Relaxed structures: Pnma GeSe(001) on I-42m Cu2CdSnTe4(101)

3 cells of GeSe(001) on 3 of Cu2CdSnTe4(101), with [010] along [1-3-1]; the film is strained by +4.3% and −0.3% in the plane and −2.5% along its normal. The learned potential PET-MAD placed the film on the substrate, for up to three pairs of terminations. DFT then relaxed up to 6 Å on each side of the interface, with the rest of the substrate held and the rest of the film rigid, and the same atoms of each slab alone.

The interface (12 Cd, 24 Cu, 60 Ge, 60 Se, 12 Sn and 48 Te atoms), relaxed in r2SCAN+rVV10:
216
Lattice="9.3205 6.9127 0 -9.3205 6.9127 0 0 0 60.48" pbc="T T F"
Te -7.27 7.304 7.853
Te -1.057 7.304 7.853
Te 5.157 7.304 7.853
Cu -2.826 5.901 8.719
Cu 3.388 5.901 8.719
Cu 0.281 12.813 8.719
Cd 0.604 2.093 9.413
Cd -2.503 9.006 9.413
Cd 3.711 9.006 9.413
Te -4.8 4.843 9.721
Te 1.414 4.843 9.721
Te -1.693 11.756 9.721
Cu -6.438 6.871 10.248
Cu -0.224 6.871 10.248
Cu 5.989 6.871 10.248
Te -1.597 1.739 11.154
Te -4.704 8.652 11.154
Te 1.51 8.652 11.154
Sn -3.082 4.052 11.774
Sn 3.132 4.052 11.774
Sn 0.025 10.964 11.774
Te -7.788 6.31 12.374
Te -1.574 6.31 12.374
Te 4.64 6.31 12.374
Cu 0 1.293 13.157
Cu -3.107 8.206 13.157
Cu 3.107 8.206 13.157
Te 1.566 3.177 13.934
Te -1.541 10.09 13.934
Te 4.673 10.09 13.934
Cd -6.214 5.447 14.544
Cd 0 5.447 14.544
Cd 6.214 5.447 14.544
Te -4.648 7.718 15.155
Te 1.566 7.718 15.155
Te 7.78 7.718 15.155
Cu -3.107 2.689 15.932
Cu 3.107 2.689 15.932
Cu 0 9.602 15.932
Te -1.566 4.585 16.732
Te 4.648 4.585 16.732
Te 1.541 11.497 16.732
Sn -3.107 6.844 17.32
Sn 3.107 6.844 17.32
Sn 0 13.757 17.32
Te 1.541 2.19 17.908
Te -1.566 9.103 17.908
Te 4.648 9.103 17.908
Cu 0 4.086 18.707
Cu -3.107 10.998 18.707
Cu 3.107 10.998 18.707
Te -4.648 5.97 19.484
Te 1.566 5.97 19.484
Te 7.78 5.97 19.484
Cd -6.214 8.24 20.095
Cd 0 8.24 20.095
Cd 6.214 8.24 20.095
Te -1.541 3.598 20.706
Te 4.673 3.598 20.706
Te 1.566 10.511 20.706
Cu -3.107 5.482 21.483
Cu 3.107 5.482 21.483
Cu 0 12.395 21.483
Te -7.78 7.377 22.282
Te -1.566 7.377 22.282
Te 4.648 7.377 22.282
Sn 0 2.724 22.871
Sn -3.107 9.636 22.871
Sn 3.107 9.636 22.871
Te -4.673 4.983 23.459
Te 1.541 4.983 23.459
Te -1.566 11.896 23.459
Cu -0.079 6.845 24.332
Cu -6.226 6.86 24.263
Cu 6.294 6.951 24.258
Te -4.67 8.756 24.998
Te 1.48 8.841 24.954
Te -1.414 1.889 25.129
Cd -3.105 4.114 25.677
Cd 3.137 4.143 25.722
Cd -0.233 11.035 25.832
Te 4.713 6.427 26.222
Te -7.681 6.185 26.257
Te -1.75 6.498 26.295
Cu 3.22 8.407 26.815
Cu 0.36 1.351 27.017
Cu -3.231 8.471 27.117
Sn 0.602 5.516 27.533
Te 4.587 10.315 27.901
Te 2.203 2.854 28.137
Te -1.74 10.331 28.073
Te 1.14 8.162 28.36
Sn 5.858 5.652 28.753
Te 7.968 7.693 28.824
Sn -6.597 5.53 28.882
Te -4.991 7.963 28.932
Ge 3.367 7.774 29.994
Ge -2.777 2.855 30.075
Ge 0.229 5.51 30.262
Se -3.957 5.008 31.177
Se -1.002 7.379 31.268
Se 2.226 9.694 31.264
Se 2.371 5.874 31.428
Se -0.692 3.53 31.471
Ge 0.869 1.471 31.665
Ge 3.942 3.822 31.675
Ge 7.024 6.146 31.726
Se 5.539 8.206 31.676
Ge 0.835 8.31 32.945
Ge 3.982 10.601 32.922
Ge -2.319 5.96 32.959
Se 2.309 2.777 33.387
Se 5.335 5.098 33.421
Se -6.804 5.724 33.373
Se 8.573 7.387 33.408
Se -3.743 8.014 33.395
Se -0.63 10.332 33.392
Ge -2.31 2.49 33.99
Ge 0.783 4.776 34.032
Ge 3.841 7.115 34.053
Ge -5.432 7.062 35.099
Ge -2.321 9.363 35.096
Ge 0.799 11.677 35.073
Se -0.599 3.454 35.721
Se -3.948 5.067 35.718
Se 2.461 5.75 35.726
Se -0.841 7.371 35.718
Se 5.596 8.055 35.677
Se 2.266 9.675 35.718
Ge 0.847 1.435 36.194
Ge 3.953 3.739 36.194
Ge 7.06 6.044 36.194
Ge -2.257 6.049 37.419
Ge 0.85 8.354 37.419
Ge 3.957 10.658 37.419
Se 2.262 2.76 37.895
Se 5.368 5.064 37.895
Se 8.475 7.369 37.895
Se -6.84 5.76 37.957
Se -3.733 8.065 37.957
Se -0.627 10.369 37.957
Ge -2.325 2.466 38.416
Ge 0.782 4.77 38.416
Ge 3.889 7.074 38.416
Ge -5.424 7.081 39.654
Ge -2.317 9.385 39.654
Ge 0.79 11.689 39.654
Se -0.63 3.446 40.116
Se 2.477 5.751 40.116
Se 5.584 8.055 40.116
Se -3.948 5.067 40.174
Se -0.841 7.371 40.174
Se 2.266 9.675 40.174
Ge 0.847 1.435 40.651
Ge 3.953 3.739 40.651
Ge 7.06 6.044 40.651
Ge -2.257 6.049 41.875
Ge 0.85 8.354 41.875
Ge 3.957 10.658 41.875
Se 2.262 2.76 42.352
Se 5.368 5.064 42.352
Se -6.84 5.76 42.413
Se 8.475 7.369 42.352
Se -3.733 8.065 42.413
Se -0.627 10.369 42.413
Ge -2.325 2.466 42.872
Ge 0.782 4.77 42.872
Ge 3.889 7.074 42.872
Ge -5.424 7.081 44.11
Ge -2.317 9.385 44.11
Ge 0.79 11.689 44.11
Se -0.63 3.446 44.573
Se -3.948 5.067 44.631
Se 2.477 5.751 44.573
Se -0.841 7.371 44.631
Se 5.584 8.055 44.573
Se 2.266 9.675 44.631
Ge 0.847 1.435 45.108
Ge 3.953 3.739 45.108
Ge 7.06 6.044 45.108
Ge -2.257 6.049 46.332
Ge 0.85 8.354 46.332
Ge 3.957 10.658 46.332
Se 2.262 2.76 46.808
Se 5.368 5.064 46.808
Se 8.475 7.369 46.808
Se -6.84 5.76 46.87
Se -3.733 8.065 46.87
Se -0.627 10.369 46.87
Ge -2.337 2.433 47.431
Ge 0.77 4.738 47.431
Ge 3.876 7.042 47.431
Ge -5.472 7.153 48.539
Ge -2.365 9.457 48.539
Ge 0.742 11.761 48.539
Se -0.637 3.4 49.12
Se 2.47 5.704 49.12
Se 5.577 8.008 49.12
Se -3.954 5.131 49.155
Se -0.848 7.435 49.155
Se 2.259 9.739 49.155
Ge 0.82 1.38 49.668
Ge 3.927 3.684 49.668
Ge 7.034 5.989 49.668
Ge -2.255 6.106 50.817
Ge 0.851 8.41 50.817
Ge 3.958 10.714 50.817
Se -6.857 5.874 51.229
Se -3.751 8.178 51.229
Se -0.644 10.483 51.229
Se 2.169 2.763 51.348
Se 5.276 5.068 51.348
Se 8.383 7.372 51.348
Ge -5.889 7.852 52.587
Ge -2.782 10.156 52.587
Ge 0.325 12.46 52.587

The strained slab of Pnma GeSe(001) alone (60 Ge and 60 Se atoms), relaxed in r2SCAN+rVV10:
120
Lattice="9.3205 6.9127 0 -9.3205 6.9127 0 0 0 35.84" pbc="T T F"
Ge -2.744 3.268 6.645
Ge 0.363 5.573 6.644
Ge 3.469 7.878 6.644
Se -4.015 5.1 7.848
Se -0.907 7.404 7.848
Se 2.2 9.71 7.848
Se -0.63 3.637 8.036
Se 2.477 5.942 8.036
Se 5.582 8.245 8.037
Ge 0.86 1.555 8.377
Ge 3.966 3.86 8.376
Ge 7.072 6.164 8.376
Ge -2.267 6.021 9.547
Ge 0.84 8.326 9.547
Ge 3.947 10.63 9.548
Se -6.827 5.746 10.041
Se -3.718 8.052 10.041
Se -0.611 10.357 10.04
Se 2.291 2.867 10.057
Se 5.396 5.171 10.057
Se 8.504 7.474 10.056
Ge -2.341 2.598 10.653
Ge 0.765 4.903 10.653
Ge 3.872 7.207 10.654
Ge -5.417 7.091 11.736
Ge -2.308 9.397 11.737
Ge 0.797 11.701 11.739
Se -0.601 3.503 12.325
Se 2.506 5.807 12.325
Se 5.613 8.112 12.325
Se -3.931 5.111 12.368
Se -0.824 7.415 12.368
Se 2.283 9.719 12.368
Ge 0.864 1.479 12.844
Ge 3.971 3.783 12.844
Ge 7.077 6.087 12.844
Ge -2.24 6.093 14.069
Ge 0.867 8.397 14.069
Ge 3.974 10.701 14.069
Se 2.279 2.804 14.545
Se 5.386 5.108 14.545
Se 8.492 7.412 14.545
Se -6.823 5.804 14.607
Se -3.716 8.108 14.607
Se -0.61 10.412 14.607
Ge -2.308 2.509 15.066
Ge 0.799 4.813 15.066
Ge 3.906 7.117 15.066
Ge -5.407 7.125 16.304
Ge -2.3 9.429 16.304
Ge 0.807 11.733 16.304
Se -0.613 3.49 16.766
Se -3.931 5.111 16.824
Se 2.494 5.794 16.766
Se -0.824 7.415 16.824
Se 5.601 8.098 16.766
Se 2.283 9.719 16.824
Ge 0.864 1.479 17.301
Ge 3.971 3.783 17.301
Ge 7.077 6.087 17.301
Ge -2.24 6.093 18.525
Ge 0.867 8.397 18.525
Ge 3.974 10.701 18.525
Se 2.279 2.804 19.002
Se 5.386 5.108 19.002
Se 8.492 7.412 19.002
Se -6.823 5.804 19.063
Se -3.716 8.108 19.063
Se -0.61 10.412 19.063
Ge -2.308 2.509 19.522
Ge 0.799 4.813 19.522
Ge 3.906 7.117 19.522
Ge -5.407 7.125 20.76
Ge -2.3 9.429 20.76
Ge 0.807 11.733 20.76
Se -0.613 3.49 21.223
Se 2.494 5.794 21.223
Se 5.601 8.098 21.223
Se -3.931 5.111 21.281
Se -0.824 7.415 21.281
Se 2.283 9.719 21.281
Ge 0.864 1.479 21.758
Ge 3.971 3.783 21.758
Ge 7.077 6.087 21.758
Ge -2.24 6.093 22.982
Ge 0.867 8.397 22.982
Ge 3.974 10.701 22.982
Se 2.279 2.804 23.458
Se 5.386 5.108 23.458
Se -6.823 5.804 23.52
Se 8.492 7.412 23.458
Se -3.716 8.108 23.52
Se -0.61 10.412 23.52
Ge -2.32 2.477 24.081
Ge 0.787 4.781 24.081
Ge 3.893 7.085 24.081
Ge -5.455 7.196 25.189
Ge -2.348 9.501 25.189
Ge 0.759 11.805 25.189
Se -0.62 3.443 25.77
Se -3.937 5.175 25.805
Se 2.487 5.747 25.77
Se -0.831 7.479 25.805
Se 5.594 8.052 25.77
Se 2.276 9.783 25.805
Ge 0.837 1.424 26.318
Ge 3.944 3.728 26.318
Ge 7.051 6.032 26.318
Ge -2.238 6.149 27.467
Ge 0.869 8.453 27.467
Ge 3.975 10.758 27.467
Se -6.84 5.918 27.878
Se -3.733 8.222 27.878
Se -0.627 10.526 27.878
Se 2.186 2.807 27.998
Se 5.293 5.111 27.998
Se 8.4 7.415 27.998
Ge -5.872 7.895 29.236
Ge -2.765 10.199 29.236
Ge 0.342 12.504 29.236

The interface (12 Cd, 24 Cu, 60 Ge, 60 Se, 12 Sn and 48 Te atoms), relaxed in r2SCAN+rVV10:
216
Lattice="9.3205 6.9127 0 -9.3205 6.9127 0 0 0 60.48" pbc="T T F"
Te -1.74 1.602 7.788
Te -4.846 8.514 7.788
Te 1.367 8.514 7.788
Te -7.605 6.287 8.613
Te -1.391 6.287 8.613
Te 4.822 6.287 8.613
Sn -2.703 3.856 8.854
Sn 3.51 3.856 8.854
Sn 0.403 10.768 8.854
Cu 0.068 1.114 9.61
Cu -3.039 8.027 9.61
Cu 3.174 8.027 9.61
Te 1.433 3.14 10.518
Te -1.674 10.053 10.518
Te 4.539 10.053 10.518
Cd -6.277 5.512 11.019
Cd -0.064 5.512 11.019
Cd 6.15 5.512 11.019
Te -4.604 7.695 11.657
Te 1.609 7.695 11.657
Te 7.823 7.695 11.657
Cu -3.096 2.671 12.431
Cu 3.117 2.671 12.431
Cu 0.01 9.583 12.431
Te -1.566 4.585 13.255
Te 4.648 4.585 13.255
Te 1.541 11.497 13.255
Sn -3.107 6.844 13.843
Sn 3.107 6.844 13.843
Sn 0 13.757 13.843
Te 1.541 2.19 14.432
Te -1.566 9.103 14.432
Te 4.648 9.103 14.432
Cu 0 4.086 15.231
Cu -3.107 10.998 15.231
Cu 3.107 10.998 15.231
Te -4.648 5.97 16.008
Te 1.566 5.97 16.008
Te 7.78 5.97 16.008
Cd -6.214 8.24 16.619
Cd 0 8.24 16.619
Cd 6.214 8.24 16.619
Te -1.541 3.598 17.23
Te 4.673 3.598 17.23
Te 1.566 10.511 17.23
Cu -3.107 5.482 18.007
Cu 3.107 5.482 18.007
Cu 0 12.395 18.007
Te -7.78 7.377 18.806
Te -1.566 7.377 18.806
Te 4.648 7.377 18.806
Sn 0 2.724 19.394
Sn -3.107 9.636 19.394
Sn 3.107 9.636 19.394
Te -4.673 4.983 19.982
Te 1.541 4.983 19.982
Te -1.566 11.896 19.982
Cu -6.214 6.878 20.782
Cu 0 6.878 20.782
Cu 6.214 6.878 20.782
Te -1.541 1.85 21.559
Te -4.648 8.762 21.559
Te 1.566 8.762 21.559
Cd -3.107 4.12 22.17
Cd 3.107 4.12 22.17
Cd 0 11.033 22.17
Te -7.755 6.391 22.78
Te -1.541 6.391 22.78
Te 4.673 6.391 22.78
Cu 0 1.362 23.557
Cu -3.107 8.275 23.557
Cu 3.107 8.275 23.557
Te -1.568 10.153 24.324
Te 1.588 3.227 24.357
Te 4.617 10.215 24.363
Sn 6.222 5.501 24.888
Sn -6.229 5.544 24.981
Sn 0.035 5.463 24.989
Te 7.488 7.93 25.44
Te 1.59 7.748 25.551
Te -4.574 7.76 25.582
Cu 3.253 2.821 26.274
Cu -0.102 9.508 26.3
Cu -3.409 2.865 26.553
Te 1.405 11.479 27.021
Cd 0.111 0.086 27.088
Te 4.607 4.912 27.073
Te -1.479 4.495 27.204
Cd -2.591 7.061 27.45
Cd 3.709 7.66 27.471
Te 1.804 1.928 28.226
Cu -2.82 10.922 28.474
Te -1.149 9.062 28.567
Cu -6.127 4.681 28.855
Te 4.831 9.703 28.873
Cu -0.049 3.413 28.999
Ge -6.698 6.793 29.765
Ge -1.715 12.474 30.132
Ge -4.561 10.231 30.212
Se 3.36 5.21 31.167
Se 0.581 13.087 31.191
Se -0.279 3.583 31.292
Se 6.452 7.446 31.269
Se -5.634 8.237 31.489
Ge 1.98 10.956 31.705
Se -2.566 10.661 31.751
Ge -4.068 6.207 31.928
Ge -1.057 8.532 31.93
Ge 1.784 3.883 32.745
Ge -1.084 1.708 32.803
Ge 5.038 6.127 32.985
Se -5.897 5.244 33.453
Se 3.638 8.183 33.47
Se 0.411 9.963 33.497
Se -2.67 3.555 33.579
Se 0.564 5.966 33.558
Se -2.756 7.551 33.658
Ge -7.39 7.323 34.082
Ge -4.258 9.588 34.125
Ge -1.153 11.945 34.104
Ge -1.163 4.912 35.217
Ge 1.984 7.254 35.229
Ge 5.001 9.491 35.243
Se 0.325 2.931 35.813
Se 3.432 5.236 35.813
Se 6.539 7.54 35.813
Se -5.687 8.226 35.782
Se -2.545 10.566 35.767
Se 0.569 12.868 35.785
Ge -4.2 6.212 36.289
Ge -1.093 8.516 36.289
Ge 2.013 10.821 36.289
Ge -1.09 1.609 37.514
Ge 2.017 3.914 37.514
Ge 5.124 6.218 37.514
Se -5.892 5.233 37.99
Se -2.785 7.537 37.99
Se 0.321 9.841 37.99
Se -2.567 3.625 38.052
Se 0.54 5.929 38.052
Se 3.647 8.233 38.052
Ge -7.372 7.242 38.511
Ge -4.265 9.547 38.511
Ge -1.158 11.851 38.511
Ge -1.15 4.945 39.749
Ge 1.957 7.25 39.749
Ge 5.063 9.554 39.749
Se -5.677 8.223 40.211
Se -2.57 10.528 40.211
Se 0.537 12.832 40.211
Se 0.325 2.931 40.269
Se 3.432 5.236 40.269
Se 6.539 7.54 40.269
Ge -4.2 6.212 40.746
Ge -1.093 8.516 40.746
Ge 2.013 10.821 40.746
Ge -1.09 1.609 41.97
Ge 2.017 3.914 41.97
Ge 5.124 6.218 41.97
Se -5.892 5.233 42.447
Se -2.785 7.537 42.447
Se 0.321 9.841 42.447
Se -2.567 3.625 42.508
Se 0.54 5.929 42.508
Se 3.647 8.233 42.508
Ge -7.372 7.242 42.967
Ge -4.265 9.547 42.967
Ge -1.158 11.851 42.967
Ge -1.15 4.945 44.205
Ge 1.957 7.25 44.205
Ge 5.063 9.554 44.205
Se 0.325 2.931 44.726
Se 3.432 5.236 44.726
Se 6.539 7.54 44.726
Se -5.677 8.223 44.668
Se -2.57 10.528 44.668
Se 0.537 12.832 44.668
Ge -4.2 6.212 45.203
Ge -1.093 8.516 45.203
Ge 2.013 10.821 45.203
Ge -1.09 1.609 46.427
Ge 2.017 3.914 46.427
Ge 5.124 6.218 46.427
Se -5.892 5.233 46.903
Se -2.785 7.537 46.903
Se 0.321 9.841 46.903
Se -2.567 3.625 46.965
Se 0.54 5.929 46.965
Se 3.647 8.233 46.965
Ge -7.384 7.21 47.526
Ge -4.277 9.515 47.526
Ge -1.171 11.819 47.526
Ge -1.198 5.017 48.634
Ge 1.909 7.321 48.634
Ge 5.016 9.626 48.634
Se -5.684 8.177 49.215
Se -2.577 10.481 49.215
Se 0.53 12.785 49.215
Se 0.319 2.995 49.25
Se 3.426 5.3 49.25
Se 6.533 7.604 49.25
Ge -4.227 6.157 49.763
Ge -1.12 8.461 49.763
Ge 1.987 10.766 49.763
Ge -1.089 1.666 50.912
Ge 2.018 3.97 50.912
Ge 5.125 6.274 50.912
Se -2.584 3.739 51.323
Se 0.523 6.043 51.323
Se 3.63 8.347 51.323
Se -5.985 5.236 51.443
Se -2.878 7.54 51.443
Se 0.229 9.845 51.443
Ge -1.615 5.716 52.681
Ge 1.492 8.02 52.681
Ge 4.598 10.324 52.681
